Relaxed structures from a DFT study of a Ge dangling bond (backed by three Ge) near the interface of Al2O3 on Ge(001)

They can include metastable forms and reference structures, such as a clean host or a free molecule. Learned potentials proposed many of the starting structures, and made any amorphous part.

A reaction's end (Al52Ge96H5O90, charge +1), relaxed in r2SCAN:
243
Lattice="11.3521 0 0 0 11.3521 0 0.9681 0.4424 29.8057" pbc="T T T"
O 8.524 8.782 0.082
Ge 2.451 1.815 0.337
Ge 5.061 10.527 0.42
Ge 4.455 4.274 0.473
Ge 7.489 1.429 0.684
Ge 10.556 4.921 0.74
Ge 1.07 6.543 0.787
Ge 7.464 7.477 0.818
Ge 9.892 9.73 0.862
H 0.951 2.351 1.029
Ge 5.997 2.95 1.918
Ge 3.076 5.753 1.929
Ge 3.431 0.207 1.982
Ge 5.843 8.79 2.008
Ge 8.822 5.895 2.11
Ge 0.229 8.466 2.058
Ge 8.759 0.06 2.189
Ge 0.093 3.181 2.179
Ge 1.705 10.103 3.249
Ge 4.45 7.257 3.344
Ge 7.333 4.432 3.385
Ge 10.192 1.523 3.491
Ge 4.66 1.628 3.517
Ge 1.8 4.347 3.506
Ge 10.186 7.245 3.632
Ge 7.334 10.008 3.562
Ge 0.347 0.136 4.822
Ge 8.753 3.001 4.845
Ge 5.922 5.866 4.798
Ge 3.077 8.689 4.784
Ge 5.981 0.138 4.931
Ge 3.165 2.945 4.936
Ge 0.31 5.77 4.897
Ge 8.767 8.652 4.992
Ge 1.727 1.528 6.313
Ge 7.387 1.574 6.321
Ge 4.555 4.439 6.28
Ge 10.212 4.375 6.28
Ge 7.335 7.209 6.321
Ge 1.69 7.262 6.269
Ge 4.511 10.062 6.26
Ge 10.237 10.107 6.287
Ge 8.828 0.166 7.718
Ge 0.272 2.963 7.692
Ge 5.956 3.004 7.707
Ge 3.122 5.843 7.684
Ge 8.796 5.795 7.697
Ge 0.264 8.655 7.7
Ge 5.928 8.663 7.697
Ge 3.134 11.46 7.715
Ge 4.546 1.554 9.124
Ge 10.232 1.571 9.143
Ge 1.695 4.404 9.102
Ge 7.402 4.384 9.12
Ge 4.527 7.249 9.111
Ge 10.195 7.227 9.131
Ge 1.694 10.062 9.103
Ge 7.373 10.081 9.108
Ge 3.077 2.943 10.524
Ge 5.979 5.833 10.475
Ge 3.091 8.647 10.509
Ge 8.771 8.653 10.543
Ge 11.664 11.497 10.513
Ge 5.998 0.169 10.554
Ge 8.797 2.97 10.55
Ge 11.639 5.817 10.55
Ge 4.552 4.398 11.824
Ge 4.501 10.084 11.879
Ge 10.217 10.118 11.892
Ge 1.675 1.526 12.016
Ge 7.428 1.566 12.025
Ge 10.243 4.351 11.959
Ge 7.337 7.22 11.964
Ge 1.69 7.275 11.978
Ge 5.923 3.046 13.309
Ge 3.166 5.781 13.256
Ge 8.818 5.785 13.326
Ge 5.858 8.675 13.309
Ge 11.613 8.769 13.353
Ge 3.131 11.435 13.397
Ge 8.94 11.517 13.424
Ge 11.543 2.869 13.464
Ge 1.795 4.316 14.638
Ge 7.345 10.092 14.609
Ge 4.645 1.493 14.724
Ge 10.186 7.308 14.684
Ge 7.441 4.328 14.77
Ge 4.462 7.212 14.754
Ge 1.629 10.157 14.916
Ge 10.115 1.632 15.154
Ge 11.755 5.88 15.829
Ge 6.441 0.495 15.984
Ge 6.253 6.063 15.98
Ge 8.553 8.577 16.026
Ge 3.103 2.793 16.094
Ge 2.762 8.361 16.15
Ge 7.917 2.481 16.368
Ge 0.558 0.444 16.562
O 7.465 7.235 16.665
O 1.484 7.06 16.82
H 11.028 5.189 16.995
O 1.762 1.91 17.075
O 6.366 3.141 17.365
O 9.103 9.501 17.373
H 5.931 11.541 17.382
O 3.575 9.133 17.454
O 3.575 3.551 17.634
O 5.768 5.85 17.707
O 8.695 2.329 18.045
O 11.702 11 18.077
O 6.473 9.152 18.178
Al 5.238 4.226 18.383
Al 6.595 7.347 18.534
Al 1.831 3.145 18.559
Al 0.987 6.757 18.586
Al 4.779 9.176 18.671
O 1.678 5.085 18.801
Al 7.039 2.413 18.97
O 11.401 3.056 18.966
Al 8.345 9.368 18.979
O 5.766 1.28 19.21
O 1.27 8.326 19.185
O 10.745 6.207 19.325
O 8.132 7.573 19.383
Al 11.69 9.776 19.373
Al 9.859 2.218 19.52
O 5.053 7.676 19.559
O 6.603 3.956 19.721
O 4.357 4.776 19.814
O 10.056 9.16 19.83
O 4.449 10.395 19.907
Al 11.191 4.575 20.023
O 7.697 10.653 20.034
O 2.483 3.002 20.21
Al 6.014 11.291 20.203
O 8.098 1.883 20.333
Al 2.7 4.918 20.323
Al 9.777 7.431 20.321
O 10.252 0.692 20.538
O 9.758 3.736 20.668
O 1.349 10.696 20.682
Al 5.612 4.425 21.121
O 2.948 6.567 21.075
Al 3.087 10.474 21.064
Al 4.517 7.488 21.244
O 1.052 4.957 21.277
Al 8.539 11.662 21.331
Al 11.606 0.434 21.636
Al 8.394 3.119 21.588
O 5.645 6.121 21.69
O 11.163 7.374 21.719
O 8.768 6.964 21.811
Al 2.711 2.384 21.856
Al 1.391 6.605 21.921
O 3.437 0.648 22.004
O 4.553 3.299 22.043
O 3.507 8.986 21.978
O 6.254 11.516 21.98
O 6.238 8.509 22.105
O 0.952 1.888 22.311
O 7.254 4.202 22.341
Al 7.065 6.974 22.275
O 8.804 1.669 22.559
O 8.491 10.338 22.665
Al 4.897 0.599 23.046
Al 10.03 7.092 23.048
Al 6.752 9.871 23.095
O 11.254 10.876 23.138
O 2.565 3.241 23.486
O 1.721 6.69 23.585
Al 3.851 9.062 23.726
Al 4.288 3.464 23.788
O 5.102 10.379 23.864
Al 0.886 2.68 24.031
O 7.387 6.434 23.951
Al 9.742 10.24 23.96
Al 7.114 4.574 24.099
O 10.377 5.776 24.232
O 9.985 8.444 24.176
O 4.832 1.836 24.29
Al 8.858 1.825 24.266
O 10.287 2.879 24.431
O 4.444 7.606 24.37
O 5.305 4.766 24.514
Al 1.038 10.89 24.529
O 7.372 2.747 24.593
O 2.575 9.992 24.615
Al 12.126 5.908 24.715
O 7.14 9.125 24.832
O 1.303 1.211 25.034
O 9.02 11.566 24.995
O 0.864 4.223 25.179
Al 9.939 4.386 25.396
Al 4.922 6.345 25.405
Al 7.655 7.474 25.358
O 11.216 10.053 25.574
O 8.16 4.703 25.682
Al 10.724 8.245 25.934
Al 5.168 1.471 26.024
O 12.02 6.962 26.14
O 6.571 11.737 26.182
Al 7.298 3.237 26.344
Al 6.419 9.978 26.263
Al 3.254 10.115 26.327
O 3.725 0.549 26.401
O 9.048 7.64 26.413
O 6.351 6.889 26.459
O 2.778 3.062 26.609
Al 2.13 1.408 26.708
O 3.791 5.873 26.685
Al 8.39 11.683 26.731
O 5.627 2.99 26.818
O 2.776 8.482 26.946
O 8.488 2.145 26.975
Al 0.929 3.81 26.951
O 4.887 9.595 26.977
O 10.465 4.023 27.056
Al 2.158 6.807 27.246
O 1.704 10.938 27.206
O 7.911 9.97 27.328
Al 11.269 10.568 27.41
O 11.968 2.139 27.505
Al 3.511 4.32 27.522
O 9.991 11.738 27.566
O 10.722 8.905 27.659
Al 10.154 2.259 27.77
O 1.818 5.053 27.844
Al 8.987 8.678 27.931
Al 6.417 6.83 28.259
Al 3.894 8.596 28.415
O 2.728 1.299 28.895
O 6.323 5.193 28.879
O 8.008 7.483 28.9
H 5.534 10.53 28.873
O 2.539 7.311 28.954
Al 2.151 10.995 28.961
O 5.244 7.752 29.072
H 10.984 4.931 29.196
O 4.032 3.768 29.299
O 11.787 10.819 29.302
O 9.651 2.574 29.454
O 3.303 9.883 29.468
O 7.305 0.761 29.679

A reaction's end (Al52Ge96H5O90, charge +1), relaxed in r2SCAN:
243
Lattice="11.3521 0 0 0 11.3521 0 0.9681 0.4424 29.8057" pbc="T T T"
O 8.531 8.725 0.106
H 10.841 1.1 0.224
H 10.267 1.563 0.303
Ge 10.465 4.739 0.274
Ge 4.987 10.545 0.415
Ge 4.381 4.251 0.48
Ge 2.033 1.989 0.562
Ge 7.43 1.444 0.662
Ge 0.972 6.428 0.761
Ge 7.484 7.401 0.837
Ge 9.888 9.676 0.878
Ge 3.334 0.308 1.904
Ge 0.271 3.192 1.918
Ge 3.058 5.793 1.949
Ge 5.958 2.96 1.956
Ge 8.926 5.753 2.011
Ge 5.849 8.791 1.973
Ge 0.276 8.43 2.072
Ge 8.801 0.1 2.175
Ge 1.742 10.12 3.213
Ge 4.475 7.267 3.321
Ge 10.319 1.61 3.36
Ge 7.361 4.442 3.352
Ge 4.62 1.597 3.495
Ge 1.778 4.351 3.472
Ge 7.34 10.041 3.506
Ge 10.157 7.207 3.567
Ge 0.357 0.151 4.779
Ge 8.81 2.993 4.786
Ge 5.94 5.866 4.788
Ge 3.083 8.694 4.771
Ge 5.987 0.15 4.924
Ge 3.169 2.973 4.922
Ge 0.309 5.77 4.878
Ge 8.78 8.664 4.949
Ge 1.696 7.259 6.233
Ge 4.521 10.064 6.238
Ge 10.253 10.117 6.239
Ge 1.733 1.539 6.276
Ge 7.428 1.585 6.268
Ge 4.576 4.439 6.261
Ge 10.22 4.379 6.254
Ge 7.352 7.226 6.287
Ge 3.143 0.121 7.7
Ge 8.844 0.166 7.699
Ge 0.286 2.969 7.684
Ge 5.991 3.005 7.688
Ge 3.129 5.845 7.674
Ge 8.811 5.806 7.682
Ge 0.28 8.666 7.679
Ge 5.939 8.667 7.69
Ge 4.569 1.559 9.095
Ge 10.241 1.576 9.122
Ge 1.71 4.409 9.086
Ge 7.418 4.394 9.101
Ge 10.216 7.237 9.106
Ge 4.535 7.252 9.094
Ge 1.707 10.069 9.081
Ge 7.388 10.086 9.087
Ge 6.006 0.17 10.548
Ge 3.104 2.951 10.517
Ge 8.812 2.978 10.549
Ge 5.989 5.835 10.473
Ge 11.651 5.824 10.545
Ge 3.1 8.654 10.509
Ge 8.787 8.663 10.537
Ge 11.677 11.504 10.508
Ge 4.57 4.403 11.824
Ge 4.512 10.087 11.873
Ge 10.236 10.122 11.883
Ge 1.701 1.528 11.996
Ge 7.438 1.568 12.011
Ge 10.262 4.356 11.951
Ge 7.351 7.227 11.951
Ge 1.702 7.276 11.969
Ge 5.94 3.045 13.323
Ge 3.179 5.783 13.264
Ge 8.834 5.794 13.327
Ge 5.869 8.678 13.316
Ge 11.623 8.771 13.359
Ge 3.143 11.439 13.405
Ge 8.952 11.521 13.424
Ge 11.567 2.874 13.459
Ge 1.809 4.318 14.644
Ge 7.36 10.095 14.606
Ge 4.656 1.492 14.736
Ge 10.198 7.312 14.691
Ge 7.465 4.334 14.767
Ge 4.473 7.216 14.754
Ge 1.638 10.156 14.911
Ge 10.136 1.64 15.13
Ge 11.765 5.88 15.837
Ge 6.444 0.476 15.999
Ge 6.269 6.065 15.994
Ge 8.561 8.582 16.037
Ge 3.113 2.796 16.109
Ge 2.764 8.358 16.17
Ge 7.888 2.483 16.406
Ge 0.574 0.453 16.582
O 7.474 7.241 16.665
O 1.494 7.057 16.829
H 11.039 5.185 17.001
O 1.768 1.914 17.088
O 6.37 3.135 17.369
O 9.096 9.516 17.38
H 5.941 11.532 17.402
O 3.573 9.139 17.466
O 3.587 3.551 17.646
O 5.778 5.851 17.716
O 8.694 2.316 18.062
O 11.708 11.003 18.087
O 6.465 9.148 18.184
Al 5.239 4.23 18.402
Al 1.831 3.152 18.58
Al 0.99 6.752 18.602
Al 6.588 7.351 18.56
Al 4.775 9.177 18.691
O 1.688 5.084 18.806
Al 7.043 2.406 18.999
O 11.4 3.057 18.98
Al 8.348 9.371 18.992
O 5.773 1.264 19.205
O 1.269 8.328 19.181
O 10.745 6.2 19.33
O 8.135 7.576 19.385
Al 11.694 9.778 19.391
Al 9.862 2.211 19.549
O 5.048 7.676 19.575
O 6.591 3.953 19.713
O 4.357 4.776 19.83
O 10.058 9.159 19.83
O 4.447 10.393 19.927
Al 11.188 4.573 20.044
O 7.695 10.653 20.043
O 2.488 3.005 20.224
Al 6.012 11.288 20.223
Al 2.703 4.923 20.341
Al 9.781 7.431 20.329
O 8.098 1.887 20.363
O 10.251 0.683 20.551
O 9.766 3.725 20.696
O 1.35 10.693 20.694
Al 5.621 4.417 21.138
O 2.949 6.575 21.081
Al 3.087 10.47 21.093
O 1.055 4.965 21.284
Al 4.522 7.495 21.272
Al 8.528 11.652 21.361
Al 8.416 3.102 21.637
Al 11.606 0.432 21.654
O 5.647 6.117 21.694
O 11.163 7.379 21.713
O 8.771 6.967 21.811
Al 2.717 2.378 21.87
Al 1.393 6.616 21.929
O 3.444 0.645 22.018
O 3.503 8.985 22.006
O 6.262 11.523 21.993
O 4.571 3.282 22.061
O 6.231 8.503 22.102
O 0.955 1.89 22.312
O 7.257 4.208 22.325
Al 7.067 6.97 22.277
O 8.816 1.646 22.592
O 8.489 10.313 22.669
Al 4.903 0.595 23.067
Al 10.034 7.094 23.051
Al 6.751 9.851 23.115
O 11.263 10.87 23.151
O 2.569 3.243 23.487
O 1.713 6.71 23.591
Al 4.29 3.447 23.81
Al 3.843 9.057 23.763
O 7.385 6.429 23.945
O 5.105 10.367 23.866
Al 0.886 2.686 24.038
Al 9.749 10.229 23.962
Al 7.098 4.576 24.087
O 10.382 5.775 24.221
O 10 8.442 24.178
O 4.812 1.816 24.324
Al 8.854 1.82 24.313
O 10.286 2.888 24.421
O 4.431 7.588 24.386
O 7.349 2.755 24.549
O 5.295 4.762 24.522
O 2.581 10.004 24.646
Al 1.038 10.893 24.556
Al 12.13 5.914 24.722
O 7.131 9.1 24.835
O 1.312 1.219 25.035
O 9.024 11.535 24.993
O 0.88 4.228 25.173
Al 9.922 4.397 25.379
Al 4.895 6.328 25.436
Al 7.637 7.446 25.37
O 11.216 10.052 25.594
O 8.144 4.704 25.661
Al 10.717 8.239 25.941
Al 5.167 1.453 26.064
O 12.018 6.963 26.144
O 6.572 11.711 26.185
Al 7.292 3.23 26.308
Al 6.412 9.952 26.272
O 9.041 7.612 26.406
Al 3.238 10.129 26.372
O 3.715 0.563 26.473
O 6.334 6.868 26.471
Al 2.106 1.423 26.729
O 2.759 3.074 26.662
O 3.764 5.861 26.718
Al 8.394 11.643 26.725
O 8.527 2.12 26.814
O 5.655 2.964 26.829
Al 0.902 3.826 26.946
O 10.442 4.05 27.031
O 2.742 8.501 26.983
O 4.872 9.578 26.96
O 1.685 10.97 27.232
Al 2.145 6.821 27.269
O 7.908 9.936 27.327
Al 11.255 10.553 27.444
O 11.916 2.151 27.461
Al 3.471 4.323 27.61
O 9.969 11.73 27.61
Al 10.114 2.28 27.721
O 10.697 8.887 27.658
O 1.773 5.066 27.865
Al 8.972 8.635 27.938
Al 6.396 6.813 28.278
Al 3.879 8.593 28.449
O 6.238 5.178 28.879
O 8.001 7.441 28.907
H 5.547 10.517 28.851
O 2.571 7.291 28.98
Al 2.146 11.027 28.995
O 2.583 1.358 29.052
O 5.26 7.784 29.08
O 9.429 2.683 29.333
O 11.787 10.711 29.302
O 3.966 3.761 29.374
O 3.317 9.917 29.462
O 7.282 0.738 29.694

A reaction's end (Al52Ge96H5O90, charge +1), relaxed in r2SCAN:
243
Lattice="11.3521 0 0 0 11.3521 0 0.9681 0.4424 29.8057" pbc="T T T"
O 8.497 8.665 0.047
Ge 5.013 10.575 0.41
Ge 2.071 1.846 0.509
Ge 4.327 4.227 0.477
Ge 7.467 1.442 0.685
Ge 1.139 6.648 0.775
Ge 7.418 7.377 0.801
Ge 9.821 9.688 0.849
Ge 0.26 3.056 1.666
H 9.576 4.8 1.653
Ge 3.336 0.258 1.904
Ge 5.976 2.987 1.899
Ge 5.816 8.782 1.937
Ge 3.049 5.759 1.975
Ge 0.185 8.489 2.069
Ge 8.729 0.054 2.171
Ge 8.687 5.875 2.286
Ge 1.714 10.129 3.225
Ge 10.245 1.619 3.276
Ge 4.438 7.281 3.335
Ge 1.656 4.292 3.366
Ge 4.592 1.621 3.459
Ge 7.198 4.419 3.492
Ge 7.29 9.998 3.525
Ge 10.173 7.245 3.643
Ge 0.31 0.192 4.725
Ge 3.084 2.961 4.845
Ge 8.759 2.978 4.768
Ge 3.035 8.693 4.763
Ge 5.939 0.152 4.881
Ge 0.282 5.733 4.857
Ge 5.828 5.887 4.851
Ge 8.73 8.668 4.97
Ge 10.172 4.362 6.246
Ge 1.66 7.242 6.23
Ge 4.48 10.073 6.227
Ge 10.212 10.145 6.225
Ge 1.689 1.537 6.262
Ge 7.38 1.565 6.261
Ge 4.454 4.431 6.262
Ge 7.307 7.219 6.314
Ge 5.923 3.001 7.643
Ge 11.586 8.667 7.64
Ge 3.099 0.119 7.676
Ge 8.799 0.168 7.688
Ge 11.594 2.963 7.663
Ge 3.067 5.843 7.685
Ge 8.77 5.791 7.671
Ge 5.898 8.68 7.677
Ge 4.522 1.559 9.086
Ge 10.202 1.573 9.116
Ge 1.65 4.404 9.094
Ge 7.361 4.382 9.082
Ge 10.171 7.239 9.094
Ge 4.497 7.255 9.087
Ge 1.664 10.063 9.065
Ge 7.348 10.088 9.09
Ge 5.952 5.837 10.449
Ge 5.969 0.178 10.531
Ge 3.056 2.946 10.5
Ge 8.766 2.974 10.521
Ge 11.605 5.829 10.534
Ge 3.063 8.655 10.486
Ge 8.749 8.656 10.519
Ge 11.638 11.498 10.486
Ge 4.528 4.403 11.805
Ge 10.21 4.358 11.939
Ge 7.317 7.22 11.943
Ge 4.477 10.088 11.861
Ge 10.197 10.12 11.875
Ge 1.654 1.526 11.992
Ge 7.404 1.572 12.005
Ge 1.666 7.282 11.961
Ge 3.145 5.786 13.241
Ge 5.906 3.057 13.294
Ge 8.793 5.789 13.317
Ge 5.841 8.679 13.292
Ge 11.596 8.776 13.344
Ge 11.522 2.876 13.444
Ge 3.111 11.442 13.383
Ge 8.918 11.519 13.405
Ge 1.775 4.322 14.627
Ge 7.328 10.095 14.6
Ge 4.63 1.502 14.708
Ge 4.451 7.212 14.741
Ge 10.168 7.311 14.673
Ge 7.426 4.328 14.768
Ge 1.62 10.16 14.913
Ge 10.105 1.625 15.139
Ge 11.741 5.89 15.825
Ge 6.426 0.504 15.972
Ge 6.242 6.067 15.979
Ge 8.543 8.584 16.023
Ge 3.091 2.8 16.085
Ge 2.762 8.365 16.144
Ge 7.926 2.474 16.363
Ge 0.552 0.443 16.564
O 7.449 7.247 16.671
O 1.476 7.067 16.819
H 11.019 5.201 16.996
O 1.757 1.912 17.075
O 6.372 3.138 17.377
O 9.105 9.492 17.378
H 5.907 11.532 17.361
O 3.583 9.119 17.456
O 3.573 3.549 17.632
O 5.767 5.851 17.712
O 8.702 2.323 18.049
O 11.702 11.01 18.09
O 6.481 9.161 18.201
Al 5.245 4.222 18.378
Al 6.604 7.348 18.534
Al 1.838 3.14 18.558
Al 0.991 6.764 18.583
Al 4.782 9.175 18.677
O 1.681 5.088 18.804
Al 7.05 2.41 18.972
O 11.41 3.055 18.975
Al 8.353 9.366 18.987
O 5.779 1.276 19.225
O 1.277 8.331 19.194
O 10.755 6.212 19.335
O 8.137 7.571 19.399
Al 11.697 9.782 19.382
Al 9.868 2.217 19.526
O 5.063 7.677 19.57
O 6.622 3.955 19.732
O 4.366 4.77 19.814
O 10.066 9.16 19.84
O 4.456 10.391 19.92
Al 11.202 4.578 20.023
O 7.717 10.648 20.054
O 2.488 3.001 20.216
Al 6.031 11.28 20.206
O 8.112 1.88 20.341
Al 2.707 4.919 20.318
Al 9.789 7.432 20.33
O 10.269 0.701 20.568
O 9.765 3.742 20.672
O 1.355 10.699 20.703
Al 5.62 4.429 21.115
O 2.96 6.566 21.077
Al 3.094 10.473 21.076
O 1.064 4.952 21.281
Al 4.523 7.49 21.253
Al 8.554 11.666 21.348
Al 8.398 3.126 21.586
Al 11.623 0.444 21.665
O 5.656 6.122 21.701
O 11.183 7.373 21.734
O 8.791 6.962 21.827
Al 2.712 2.388 21.864
Al 1.406 6.596 21.928
O 3.447 0.653 22.011
O 4.571 3.295 22.04
O 3.52 8.991 22
O 6.271 11.511 21.987
O 6.257 8.51 22.128
Al 7.083 6.974 22.274
O 0.974 1.892 22.357
O 7.26 4.196 22.362
O 8.806 1.686 22.575
O 8.514 10.351 22.7
Al 4.909 0.597 23.037
Al 10.056 7.089 23.066
Al 6.772 9.876 23.11
O 11.279 10.917 23.187
O 2.591 3.25 23.506
O 1.752 6.664 23.588
Al 4.309 3.466 23.771
Al 3.851 9.078 23.753
O 5.116 10.389 23.879
O 7.404 6.427 23.951
Al 9.776 10.252 23.995
Al 0.925 2.69 24.09
Al 7.12 4.588 24.108
O 10.016 8.448 24.188
O 4.852 1.837 24.293
Al 8.884 1.834 24.278
O 10.416 5.774 24.262
O 4.41 7.604 24.397
O 10.31 2.899 24.455
O 5.304 4.756 24.545
O 7.375 2.74 24.626
O 2.593 10.035 24.642
Al 1.059 10.952 24.592
Al 0.818 5.905 24.742
O 7.141 9.122 24.852
O 9.032 11.582 25.025
O 1.345 1.264 25.135
O 0.946 4.232 25.252
Al 9.958 4.399 25.424
Al 4.84 6.329 25.429
Al 7.634 7.463 25.362
O 11.222 10.069 25.591
O 8.162 4.709 25.703
Al 10.737 8.232 25.937
Al 5.184 1.425 25.998
O 6.594 0.393 26.214
O 12.072 6.976 26.15
Al 7.334 3.239 26.347
Al 6.446 9.976 26.291
O 6.305 6.86 26.436
O 9.042 7.608 26.404
Al 3.249 10.14 26.358
O 3.735 0.596 26.462
O 3.728 5.727 26.718
O 5.593 3.023 26.812
Al 8.416 11.68 26.77
Al 2.175 1.459 26.9
O 2.817 3.171 26.894
O 2.829 8.471 26.943
O 8.466 2.146 27.037
Al 0.996 3.833 27.025
O 4.896 9.634 26.973
O 10.476 4.012 27.062
O 1.717 10.924 27.238
Al 2.219 6.806 27.28
O 7.934 9.945 27.349
Al 11.272 10.552 27.429
Al 4.214 4.079 27.515
O 11.978 2.178 27.586
O 10.714 8.883 27.648
O 10.017 11.757 27.581
Al 10.165 2.284 27.803
Al 8.986 8.608 27.95
O 1.464 5.204 28.094
Al 6.371 6.786 28.225
Al 3.972 8.621 28.415
O 5.82 5.125 28.612
H 5.524 10.588 28.849
O 2.66 1.253 28.947
O 8.017 7.306 28.874
O 2.75 7.278 28.952
Al 2.134 10.946 29.009
O 5.379 7.863 29.066
H 10.565 5.451 29.324
O 11.762 10.743 29.301
O 4.049 3.59 29.406
O 9.641 2.609 29.474
O 3.309 9.85 29.488
O 7.274 0.803 29.654
Ge 12.015 5.287 29.756
